Relaxed crystal structures

Sc3In3N2O2F20 (P-1), relaxed in r2SCAN:
{"group": "P-1", "cell": {"a": 6.637, "b": 7.765, "c": 7.948, "alpha": 90.09, "beta": 90.57, "gamma": 90.32}, "sites": [["Sc", "1c", 0, 0.5, 0], ["In", "1g", 0, 0.5, 0.5], ["In", "2i", 0.4996, 0.2325, -0.0002], ["Sc", "2i", 0.4996, 0.2345, 0.5006], ["F", "1e", 0.5, 0.5, 0], ["F", "1h", 0.5, 0.5, 0.5], ["F", "2i", 0.3229, -0.001, 0.04], ["F", "2i", 0.333, -0.0005, 0.4506], ["F", "2i", 0.1944, 0.3071, 0.0474], ["F", "2i", 0.1969, 0.6912, 0.0556], ["F", "2i", 0.2002, 0.301, 0.4549], ["F", "2i", 0.2028, 0.6971, 0.4481], ["F", "2i", 0.9182, 0.4959, 0.2456], ["F", "2i", 0.5693, 0.2208, 0.2549], ["F", "2i", 0.5721, 0.7816, 0.2547], ["N", "2i", 0.1185, 0.0374, 0.2513], ["O", "2i", 0.0102, 0.933, 0.2518]]}

Sc3In3(NO3)2F16 (P-1), relaxed in r2SCAN:
{"group": "P-1", "cell": {"a": 5.461, "b": 5.755, "c": 14.54, "alpha": 100.72, "beta": 100.77, "gamma": 90.07}, "sites": [["In", "1a", 0, 0, 0], ["Sc", "1e", 0.5, 0.5, 0], ["Sc", "2i", 0.1396, 0.1666, 0.2791], ["In", "2i", 0.6401, 0.6688, 0.2835], ["F", "2i", 0.1953, 0.282, -0.0266], ["F", "2i", 0.2848, 0.7738, -0.0267], ["F", "2i", 0.1715, 0.0847, 0.1421], ["F", "2i", 0.4769, 0.5831, 0.1394], ["F", "2i", 0.4396, 0.3868, 0.3075], ["F", "2i", 0.3556, 0.8969, 0.3066], ["F", "2i", 0.8375, 0.9461, 0.2532], ["F", "2i", 0.9203, 0.4358, 0.2533], ["O", "2i", 0.0839, 0.2381, 0.4242], ["O", "2i", 0.134, 0.2619, 0.5752], ["O", "2i", 0.4603, 0.2537, 0.508], ["N", "2i", 0.2366, 0.2511, 0.502]]}

Sc3In3N2O2F20 (P1), relaxed in r2SCAN:
{"group": "P1", "cell": {"a": 5.333, "b": 5.739, "c": 14.848, "alpha": 97.57, "beta": 99.8, "gamma": 90}, "sites": [["In", "1a", 0, 0, 0], ["Sc", "1a", 0.5, 0.4999, 0], ["Sc", "1a", 0.1249, 0.148, 0.268], ["Sc", "1a", 0.8749, 0.8491, 0.7321], ["In", "1a", 0.6284, 0.6479, 0.2678], ["In", "1a", 0.3721, 0.3493, 0.7322], ["F", "1a", 0.1855, 0.2905, 0.9694], ["F", "1a", 0.8144, 0.7095, 0.0306], ["F", "1a", 0.2931, 0.7818, 0.9692], ["F", "1a", 0.7067, 0.2179, 0.0307], ["F", "1a", 0.1825, 0.073, 0.1359], ["F", "1a", 0.8176, 0.9269, 0.8641], ["F", "1a", 0.446, 0.5716, 0.1323], ["F", "1a", 0.5539, 0.4278, 0.8677], ["F", "1a", 0.4406, 0.3614, 0.3021], ["F", "1a", 0.557, 0.6393, 0.6985], ["F", "1a", 0.3367, 0.8682, 0.302], ["F", "1a", 0.6656, 0.1317, 0.6982], ["F", "1a", 0.8096, 0.939, 0.2352], ["F", "1a", 0.19, 0.0601, 0.7651], ["F", "1a", 0.922, 0.4315, 0.2352], ["F", "1a", 0.078, 0.5669, 0.7641], ["F", "1a", 0.0669, 0.2218, 0.3966], ["F", "1a", 0.9305, 0.7932, 0.6028], ["F", "1a", 0.8055, 0.7225, 0.4026], ["F", "1a", 0.1972, 0.2896, 0.5968], ["N", "1a", 0.1044, 0.5483, 0.4989], ["O", "1a", 0.282, 0.6346, 0.4949], ["N", "1a", 0.8956, 0.049, 0.5003], ["O", "1a", 0.7176, 0.1378, 0.5037]]}

RbSc3In3(NO2)F20 (Pm), relaxed in r2SCAN:
{"group": "Pm", "cell": {"a": 6.624, "b": 7.716, "c": 8.02, "beta": 90.15}, "sites": [["Sc", "1b", 0, 0.5, 0], ["In", "1b", -0.0091, 0.5, 0.5051], ["In", "2c", 0.4996, 0.2303, -0.0089], ["Sc", "2c", 0.4968, 0.2292, 0.4907], ["F", "1b", 0.4967, 0.5, -0.0511], ["F", "1b", 0.5028, 0.5, 0.4975], ["F", "1a", 0.3141, 0, 0.016], ["F", "1a", 0.6875, 0, 0.9991], ["F", "1a", 0.3223, 0, 0.4544], ["F", "1a", 0.679, 0, 0.4846], ["F", "2c", 0.1999, 0.312, 0.0479], ["F", "2c", 0.8093, 0.3042, 0.9502], ["F", "2c", 0.1963, 0.3025, 0.4649], ["F", "2c", 0.7962, 0.2967, 0.5537], ["F", "1b", 0.9235, 0.5, 0.2481], ["F", "1b", 0.0771, 0.5, 0.7564], ["F", "2c", 0.5572, 0.2444, 0.2456], ["F", "2c", 0.4431, 0.1962, 0.7372], ["N", "1a", 0.9599, 0, 0.2485], ["O", "2c", 0.9618, 0.1446, 0.2483], ["Rb", "1a", 0.0113, 0, 0.7385]]}

KSc3In3(NO2)F20 (P-1), relaxed in r2SCAN:
{"group": "P-1", "cell": {"a": 5.682, "b": 5.613, "c": 15.65, "alpha": 106.02, "beta": 105.44, "gamma": 89.28}, "sites": [["In", "1a", 0, 0, 0], ["Sc", "1e", 0.5, 0.5, 0], ["Sc", "2i", 0.223, 0.2276, 0.278], ["In", "2i", 0.7226, 0.7259, 0.277], ["F", "2i", 0.2167, 0.3044, 0.0081], ["F", "2i", 0.277, 0.7689, -0.0258], ["F", "2i", 0.1443, 0.0529, 0.1403], ["F", "2i", 0.5769, 0.6701, 0.1368], ["F", "2i", 0.5156, 0.4132, 0.2704], ["F", "2i", 0.4356, 0.9465, 0.305], ["F", "2i", 0.9274, 1.0375, 0.2825], ["F", "2i", 1.011, 0.5069, 0.2551], ["F", "2i", 0.3002, 0.3689, 0.4121], ["F", "2i", 0.847, 0.798, 0.4167], ["N", "1g", 0, 0.5, 0.5], ["O", "2i", 0.1386, 0.645, 0.5509], ["K", "1f", 0.5, 0, 0.5]]}

CsSc3In3(NO2)F20 (P-1), relaxed in r2SCAN:
{"group": "P-1", "cell": {"a": 5.673, "b": 5.672, "c": 15.999, "alpha": 106.91, "beta": 107, "gamma": 89.01}, "sites": [["In", "1a", 0, 0, 0], ["Sc", "1e", 0.5, 0.5, 0], ["Sc", "2i", 0.2375, 0.2444, 0.275], ["In", "2i", 0.7429, 0.7377, 0.2741], ["F", "2i", 0.2162, 0.2925, 0.0004], ["F", "2i", 0.2698, 0.7619, -0.0262], ["F", "2i", 0.1676, 0.07, 0.139], ["F", "2i", 0.5693, 0.6657, 0.1356], ["F", "2i", 0.5314, 0.4427, 0.276], ["F", "2i", 0.469, 0.9765, 0.3027], ["F", "2i", 0.949, 0.0401, 0.2757], ["F", "2i", 0.0165, 0.5083, 0.2444], ["F", "2i", 0.2978, 0.3978, 0.4068], ["F", "2i", 0.9024, 0.8023, 0.4111], ["N", "1g", 0, 0.5, 0.5], ["O", "2i", 0.1403, 0.6386, 0.5555], ["Cs", "1f", 0.5, 0, 0.5]]}

RbSc3In3(NO2)F20 (P-1), relaxed in r2SCAN:
{"group": "P-1", "cell": {"a": 5.609, "b": 5.681, "c": 15.798, "alpha": 105.85, "beta": 106.81, "gamma": 89.15}, "sites": [["In", "1a", 0, 0, 0], ["Sc", "1e", 0.5, 0.5, 0], ["Sc", "2i", 0.2319, 0.2361, 0.2761], ["In", "2i", 0.735, 0.7326, 0.2753], ["F", "2i", 0.2034, 0.29, -0.0087], ["F", "2i", 0.2745, 0.7668, -0.0271], ["F", "2i", 0.1815, 0.081, 0.1396], ["F", "2i", 0.5502, 0.6476, 0.136], ["F", "2i", 0.5355, 0.435, 0.2828], ["F", "2i", 0.4536, 0.9609, 0.3051], ["F", "2i", 0.9284, 0.0329, 0.2682], ["F", "2i", 0.017, 0.5088, 0.2482], ["F", "2i", 0.2911, 0.3689, 0.4093], ["F", "2i", 0.8973, 0.8077, 0.4135], ["N", "1g", 0, 0.5, 0.5], ["O", "2i", 0.1472, 0.6349, 0.5533], ["Rb", "1f", 0.5, 0, 0.5]]}

RbSc3In3(NO2)F20 (P1), relaxed in r2SCAN:
{"group": "P1", "cell": {"a": 5.61, "b": 5.678, "c": 15.793, "alpha": 105.92, "beta": 106.81, "gamma": 89.13}, "sites": [["In", "1a", 0, 0, 0], ["Sc", "1a", 0.4979, 0.498, -0.0026], ["Sc", "1a", 0.2304, 0.2375, 0.2755], ["In", "1a", 0.7327, 0.7332, 0.2737], ["In", "1a", 0.764, 0.7641, 0.7226], ["Sc", "1a", 0.2605, 0.2676, 0.7234], ["F", "1a", 0.2024, 0.2889, 0.9904], ["F", "1a", 0.7951, 0.7087, 0.0069], ["F", "1a", 0.2719, 0.7661, 0.9712], ["F", "1a", 0.7246, 0.233, 0.0261], ["F", "1a", 0.1822, 0.08, 0.1392], ["F", "1a", 0.8108, 0.9242, 0.8607], ["F", "1a", 0.5493, 0.6474, 0.1342], ["F", "1a", 0.4421, 0.3524, 0.8613], ["F", "1a", 0.5338, 0.4365, 0.282], ["F", "1a", 0.4533, 0.5571, 0.7166], ["F", "1a", 0.4523, 0.9621, 0.3043], ["F", "1a", 0.5342, 0.0462, 0.6933], ["F", "1a", 0.9267, 0.0339, 0.267], ["F", "1a", 0.0749, 0.9741, 0.7298], ["F", "1a", 0.0153, 0.5095, 0.2469], ["F", "1a", 0.9878, 0.4836, 0.7512], ["F", "1a", 0.2884, 0.3701, 0.4084], ["F", "1a", 0.6973, 0.6259, 0.5841], ["F", "1a", 0.8961, 0.8095, 0.4123], ["F", "1a", 0.1011, 0.1994, 0.5906], ["N", "1a", -0.0034, 0.5006, 0.4989], ["O", "1a", 0.1429, 0.6361, 0.5524], ["O", "1a", 0.8524, 0.363, 0.4452], ["Rb", "1a", 0.4943, 0.0027, 0.4987]]}

CsRbSc6In6(NO2)2F40 (P-1), relaxed in r2SCAN:
{"group": "P-1", "cell": {"a": 11.286, "b": 5.671, "c": 15.905, "alpha": 106.48, "beta": 106.88, "gamma": 89.06}, "sites": [["Rb", "1b", 0, 0, 0.5], ["Cs", "1f", 0.5, 0, 0.5], ["In", "2i", 0.2497, 0.0002, -0.0002], ["Sc", "1c", 0, 0.5, 0], ["Sc", "1e", 0.5, 0.5, 0], ["Sc", "2i", 0.8681, 0.2402, 0.2757], ["Sc", "2i", 0.3674, 0.2434, 0.2757], ["In", "2i", 0.1188, 0.7358, 0.2752], ["In", "2i", 0.6211, 0.737, 0.2745], ["F", "2i", 0.8548, 0.2929, -0.0031], ["F", "2i", 0.3547, 0.2921, -0.0039], ["F", "2i", 0.8866, 0.7648, -0.0268], ["F", "2i", 0.3863, 0.7652, -0.0264], ["F", "2i", 0.8376, 0.0732, 0.1394], ["F", "2i", 0.3361, 0.077, 0.1393], ["F", "2i", 0.0309, 0.6599, 0.136], ["F", "2i", 0.5304, 0.6567, 0.1358], ["F", "2i", 0.0177, 0.4341, 0.2778], ["F", "2i", 0.5167, 0.4446, 0.2803], ["F", "2i", 0.9791, 0.966, 0.3047], ["F", "2i", 0.4827, 0.9738, 0.3033], ["F", "2i", 0.2213, 0.0373, 0.2745], ["F", "2i", 0.7183, 0.0403, 0.2709], ["F", "2i", 0.7599, 0.5096, 0.2461], ["F", "2i", 0.258, 0.511, 0.2462], ["F", "2i", 0.8997, 0.3809, 0.4086], ["F", "2i", 0.3956, 0.3927, 0.4076], ["F", "2i", 0.1943, 0.805, 0.4134], ["F", "2i", 0.7059, 0.8064, 0.4115], ["N", "2i", 0.2468, 0.4988, 0.5002], ["O", "2i", 0.8245, 0.6389, 0.5545], ["O", "2i", 0.3188, 0.6351, 0.5548]]}

CsRbSc6In6(NO2)2F40 (Pm), relaxed in r2SCAN:
{"group": "Pm", "cell": {"a": 6.676, "b": 15.409, "c": 8.047, "beta": 90.15}, "sites": [["Sc", "2c", 0, 0.2497, 0], ["In", "2c", 0.9933, 0.2496, 0.5045], ["In", "2c", 0.4987, 0.1152, 0.9924], ["In", "2c", 0.4994, 0.3845, 0.9939], ["Sc", "2c", 0.4967, 0.1147, 0.4922], ["Sc", "2c", 0.4969, 0.3851, 0.4915], ["F", "2c", 0.4928, 0.2498, 0.9485], ["F", "2c", 0.4975, 0.2496, 0.5043], ["F", "1a", 0.3154, 0, 0.0154], ["F", "1b", 0.3191, 0.5, 0.0233], ["F", "1a", 0.6862, 0, 1.0037], ["F", "1b", 0.6866, 0.5, 1.0126], ["F", "1a", 0.3245, 0, 0.4576], ["F", "1b", 0.3257, 0.5, 0.4538], ["F", "1a", 0.6788, 0, 0.4834], ["F", "1b", 0.6781, 0.5, 0.4767], ["F", "2c", 0.1982, 0.1552, 0.0449], ["F", "2c", 0.1974, 0.3451, 0.0414], ["F", "2c", 0.8067, 0.1526, 0.9535], ["F", "2c", 0.8058, 0.3466, 0.9557], ["F", "2c", 0.1959, 0.1501, 0.4678], ["F", "2c", 0.1964, 0.3494, 0.47], ["F", "2c", 0.7955, 0.1489, 0.5498], ["F", "2c", 0.7946, 0.3502, 0.5464], ["F", "2c", 0.9306, 0.2498, 0.2481], ["F", "2c", 0.0713, 0.25, 0.7562], ["F", "2c", 0.5519, 0.1236, 0.2468], ["F", "2c", 0.5506, 0.3729, 0.2474], ["F", "2c", 0.4483, 0.0977, 0.7385], ["F", "2c", 0.456, 0.4034, 0.7391], ["N", "1a", 0.9559, 0, 0.2492], ["N", "1b", 0.9578, 0.5, 0.2501], ["O", "2c", 0.9583, 0.0724, 0.2489], ["O", "2c", 0.9605, 0.4276, 0.2499], ["Rb", "1a", 0.0103, 0, 0.7391], ["Cs", "1b", 0.0121, 0.5, 0.7423]]}
